Relaxed structures from a DFT study of these cases:
- the reaction AlCl3* + NH3(g) → AlCl3(NH3)* at a top Al atom (originally bonded to 3 O) on bare α-Al2O3(0001)
- the reaction AlCl3(NH3)* + 3 H* (on O) → Al vacancy holding 3 H + AlCl3(NH3)(g) at a top Al atom (originally bonded to 3 O) on bare α-Al2O3(0001)
- the reaction Al* + 3 HCl(g) + NH3(g) → Al vacancy holding 3 H + AlCl3(NH3)(g) at a top Al atom (originally bonded to 3 O) on bare α-Al2O3(0001)
- the etch reaction 1/2 Al2O3(s) + 3 HCl(g) + NH3(g) → AlCl3(NH3)(g) + 1.5 H2O(g) of bulk Al2O3 (R-3c)
- a top Al atom (originally bonded to 3 O) carrying 3 Cl (the surface has 3 H on its O atoms) on bare α-Al2O3(0001)
- a top Al atom (originally bonded to 3 O) carrying 3 Cl and 1 NH3 (the surface has 3 H on its O atoms) on bare α-Al2O3(0001)

They can include metastable forms and reference structures, such as a clean host or a free molecule. Learned potentials proposed many of the starting structures, and made any amorphous part.

A slab (56 Al, 3 Cl, 6 H, 1 N and 84 O atoms), relaxed in r2SCAN+rVV10 with the first 35 atoms held:
150
Lattice="12.5758 0 0 -6.2879 10.891 0 0 0 27.5" pbc="T T F"
Al 0.001 0 6
Al 8.085 1.556 6
Al 3.594 3.112 6
Al -0.897 4.668 6
Al 7.187 6.224 6
Al 2.696 7.78 6
Al -1.796 9.335 6
O 11.002 0.59 6.137
O 1.299 1.069 6.137
O 3.871 1.453 6.137
O 6.511 2.146 6.137
O 9.383 2.625 6.137
O -0.621 3.009 6.137
O 2.019 3.702 6.137
O 4.892 4.181 6.137
O 7.464 4.565 6.137
O -2.472 5.258 6.137
O 0.401 5.737 6.137
O 2.972 6.121 6.137
O 5.612 6.814 6.137
O -4.091 7.293 6.137
O -1.519 7.677 6.137
O 1.121 8.369 6.137
O 3.994 8.848 6.137
O 6.565 9.233 6.137
O -3.37 9.925 6.137
O -0.498 10.404 6.137
O 2.074 10.789 6.137
Al 5.391 1.038 7.002
Al 0.899 2.594 7.002
Al 8.984 4.149 7.002
Al 4.492 5.705 7.002
Al 0.001 7.261 7.002
Al -4.491 8.817 7.002
Al 3.594 10.373 7.002
Al 2.698 0.513 7.282
Al 10.774 2.076 7.281
Al 6.291 3.631 7.286
Al 1.802 5.192 7.284
Al -2.695 6.743 7.283
Al 5.387 8.296 7.283
Al 0.898 9.855 7.286
O 4.27 0.072 8.284
O 6.792 0.564 8.283
O 9.595 0.931 8.273
O -0.209 1.611 8.284
O 2.304 2.116 8.29
O 5.103 2.485 8.282
O 7.878 3.177 8.274
O 10.406 3.668 8.296
O 0.611 4.041 8.282
O 3.371 4.713 8.307
O 5.885 5.224 8.283
O 8.709 5.606 8.276
O -1.111 6.29 8.275
O 1.4 6.782 8.274
O 4.198 7.151 8.277
O 6.972 7.853 8.275
O -3.092 8.349 8.274
O -0.288 8.711 8.273
O 2.475 9.395 8.28
O 4.988 9.89 8.276
O -4.789 10.288 8.296
Al 8.092 1.562 9.168
Al 3.613 3.091 9.19
Al -0.889 4.696 9.186
Al 7.191 6.237 9.165
Al 2.69 7.771 9.176
Al -1.795 9.339 9.167
Al 6.257 10.873 9.188
Al 0.9 2.592 9.492
Al 5.4 1.028 9.617
Al 9.008 4.151 9.614
Al 4.485 5.71 9.613
Al -0.001 7.268 9.587
Al -4.491 8.823 9.59
Al 3.572 10.364 9.584
O 7.48 4.806 10.416
O -0.684 10.285 10.447
O 8.358 0.113 10.472
O 11.16 0.466 10.466
O 3.909 1.68 10.527
O 6.676 2.07 10.468
O 9.189 2.515 10.463
O -0.551 3.175 10.525
O 2.136 3.544 10.536
O 4.706 4.032 10.495
O -2.259 5.128 10.479
O 0.219 5.649 10.471
O 2.961 6.322 10.466
O 5.796 6.708 10.452
O 8.301 7.208 10.473
O -1.516 7.879 10.471
O 1.286 8.257 10.482
O 3.801 8.75 10.467
O 6.573 9.461 10.485
O -3.205 9.825 10.466
O 1.115 1.059 10.551
Al 6.352 3.709 11.324
Al 2.722 0.504 11.513
Al 10.725 2.054 11.467
Al 1.806 5.202 11.517
Al -2.697 6.73 11.475
Al 5.378 8.277 11.473
Al 0.881 9.873 11.466
Al -1.804 9.328 11.733
Al 8.059 1.575 11.759
Al 3.628 3.089 11.806
Al -0.909 4.704 11.787
Al 7.174 6.195 11.758
Al 2.695 7.78 11.752
Al 6.259 10.884 11.804
Al 0.866 2.591 12.11
O 7.63 3.132 12.524
O 6 5.074 12.545
O 6.924 0.472 12.586
O 9.569 1.144 12.641
O -0.431 1.549 12.588
O 2.432 2.01 12.618
O 10.493 3.578 12.586
O 0.622 4.234 12.595
O 3.24 4.636 12.607
O 8.71 5.799 12.588
O -1.291 6.218 12.637
O 1.579 6.681 12.646
O 4.211 7.359 12.588
O 6.78 7.723 12.624
O -2.926 8.221 12.607
O -0.289 8.941 12.63
O 2.277 9.308 12.614
O 5.14 9.772 12.635
O -4.779 10.458 12.63
O -2.196 10.843 12.587
H 8.948 4.869 12.709
Al 0.006 7.285 12.783
Al -4.5 8.798 12.777
Al 3.569 10.375 12.789
O 5.006 2.607 13.059
Al 4.488 5.748 13.052
Al 5.39 0.839 13.226
H -1.889 3.285 13.48
H 7.529 3.292 13.469
H 2.729 2.322 14.307
Al 4.971 3.18 14.765
N 3.074 2.848 15.149
H 2.528 3.706 15.174
Cl 4.518 5.47 15.27
Cl 5.195 0.752 15.426
Cl 6.937 3.429 15.611
H 2.867 2.299 15.977

A slab (56 Al, 3 Cl, 6 H, 1 N and 84 O atoms), relaxed in r2SCAN+rVV10 with the first 35 atoms held:
150
Lattice="12.5758 0 0 -6.2879 10.891 0 0 0 27.5" pbc="T T F"
Al 0.001 0 6
Al 8.085 1.556 6
Al 3.594 3.112 6
Al -0.897 4.668 6
Al 7.187 6.224 6
Al 2.696 7.78 6
Al -1.796 9.335 6
O 11.002 0.59 6.137
O 1.299 1.069 6.137
O 3.871 1.453 6.137
O 6.511 2.146 6.137
O 9.383 2.625 6.137
O -0.621 3.009 6.137
O 2.019 3.702 6.137
O 4.892 4.181 6.137
O 7.464 4.565 6.137
O -2.472 5.258 6.137
O 0.401 5.737 6.137
O 2.972 6.121 6.137
O 5.612 6.814 6.137
O -4.091 7.293 6.137
O -1.519 7.677 6.137
O 1.121 8.369 6.137
O 3.994 8.848 6.137
O 6.565 9.233 6.137
O -3.37 9.925 6.137
O -0.498 10.404 6.137
O 2.074 10.789 6.137
Al 5.391 1.038 7.002
Al 0.899 2.594 7.002
Al 8.984 4.149 7.002
Al 4.492 5.705 7.002
Al 0.001 7.261 7.002
Al -4.491 8.817 7.002
Al 3.594 10.373 7.002
Al 2.699 0.515 7.283
Al 10.774 2.077 7.281
Al 6.29 3.63 7.287
Al 1.801 5.191 7.284
Al -2.694 6.742 7.283
Al 5.387 8.296 7.283
Al 0.899 9.855 7.285
O 4.268 0.07 8.284
O 6.791 0.564 8.281
O 9.596 0.931 8.27
O -0.207 1.613 8.283
O 2.304 2.118 8.29
O 5.102 2.485 8.28
O 7.876 3.179 8.278
O 10.403 3.671 8.293
O 0.611 4.044 8.283
O 3.371 4.712 8.307
O 5.886 5.223 8.285
O 8.705 5.606 8.28
O -1.112 6.289 8.277
O 1.399 6.782 8.274
O 4.199 7.15 8.275
O 6.973 7.851 8.277
O -3.092 8.348 8.278
O -0.29 8.71 8.272
O 2.476 9.394 8.275
O 4.992 9.89 8.275
O -4.787 10.286 8.296
Al 8.09 1.56 9.169
Al 3.615 3.091 9.19
Al -0.892 4.692 9.19
Al 7.186 6.232 9.164
Al 2.692 7.772 9.171
Al -1.793 9.341 9.168
Al 6.262 10.878 9.186
Al 0.899 2.597 9.5
Al 5.4 1.029 9.618
Al 9 4.148 9.617
Al 4.482 5.705 9.616
Al 0 7.266 9.584
Al -4.49 8.822 9.582
Al 3.575 10.367 9.58
O 7.479 4.809 10.443
O -0.689 10.281 10.443
O 8.361 0.112 10.458
O 11.172 0.466 10.456
O 1.121 1.06 10.548
O 3.908 1.683 10.521
O 6.673 2.067 10.469
O 9.198 2.513 10.455
O -0.562 3.184 10.513
O 2.133 3.549 10.543
O 4.709 4.036 10.497
O -2.269 5.13 10.48
O 0.208 5.655 10.481
O 2.957 6.324 10.464
O 5.792 6.712 10.452
O 8.299 7.204 10.477
O -1.518 7.876 10.473
O 1.285 8.259 10.475
O 3.8 8.754 10.458
O 6.582 9.457 10.49
O -3.21 9.818 10.479
Al 6.351 3.689 11.369
Al -2.697 6.727 11.447
Al 2.732 0.518 11.517
Al 10.736 2.049 11.454
Al 1.799 5.204 11.517
Al 5.368 8.289 11.468
Al 0.883 9.875 11.457
Al 2.686 7.783 11.743
Al -1.802 9.329 11.741
Al 12.552 0.002 11.799
Al 8.069 1.577 11.756
Al 3.638 3.103 11.804
Al -0.932 4.692 11.797
Al 7.144 6.205 11.752
Al 0.888 2.596 12.146
O 6.934 0.466 12.559
O 9.584 1.134 12.622
O -0.42 1.555 12.585
O 2.458 2.02 12.629
O 7.628 3.105 12.57
O 10.492 3.548 12.592
O 0.61 4.24 12.598
O 3.238 4.645 12.61
O 5.988 5.086 12.563
O 8.694 5.753 12.563
O 1.573 6.682 12.642
O 4.204 7.377 12.576
O 6.774 7.731 12.627
O -2.932 8.21 12.614
O -0.289 8.932 12.623
O 2.275 9.308 12.608
O 5.144 9.781 12.628
O -4.773 10.478 12.627
O -2.184 10.851 12.589
H 8.345 3.732 12.749
O -1.316 6.212 12.651
Al -4.506 8.816 12.707
Al -0.004 7.274 12.771
Al 3.569 10.369 12.799
O 5.069 2.629 12.994
Al 4.472 5.773 13.057
Al 5.414 0.849 13.216
H -1.862 3.234 13.473
H 8.874 5.905 13.492
H 2.892 2.339 14.38
Al 5.172 3.278 14.688
N 3.288 2.895 15.167
H 2.727 3.742 15.213
Cl 4.58 5.569 15.255
Cl 5.359 0.77 15.395
Cl 6.998 3.537 15.735
H 3.161 2.368 16.025

A molecule (1 Al, 3 Cl, 3 H and 1 N atoms), relaxed in r2SCAN+rVV10:
8
pbc="F F F"
Al 0.941 0.03 0.267
Cl 0.852 1.307 1.943
Cl 1.319 -2.008 0.663
Cl 1.836 0.825 -1.47
N -0.971 -0.03 -0.276
H -1.31 0.892 -0.536
H -1.558 -0.371 0.481
H -1.109 -0.645 -1.073
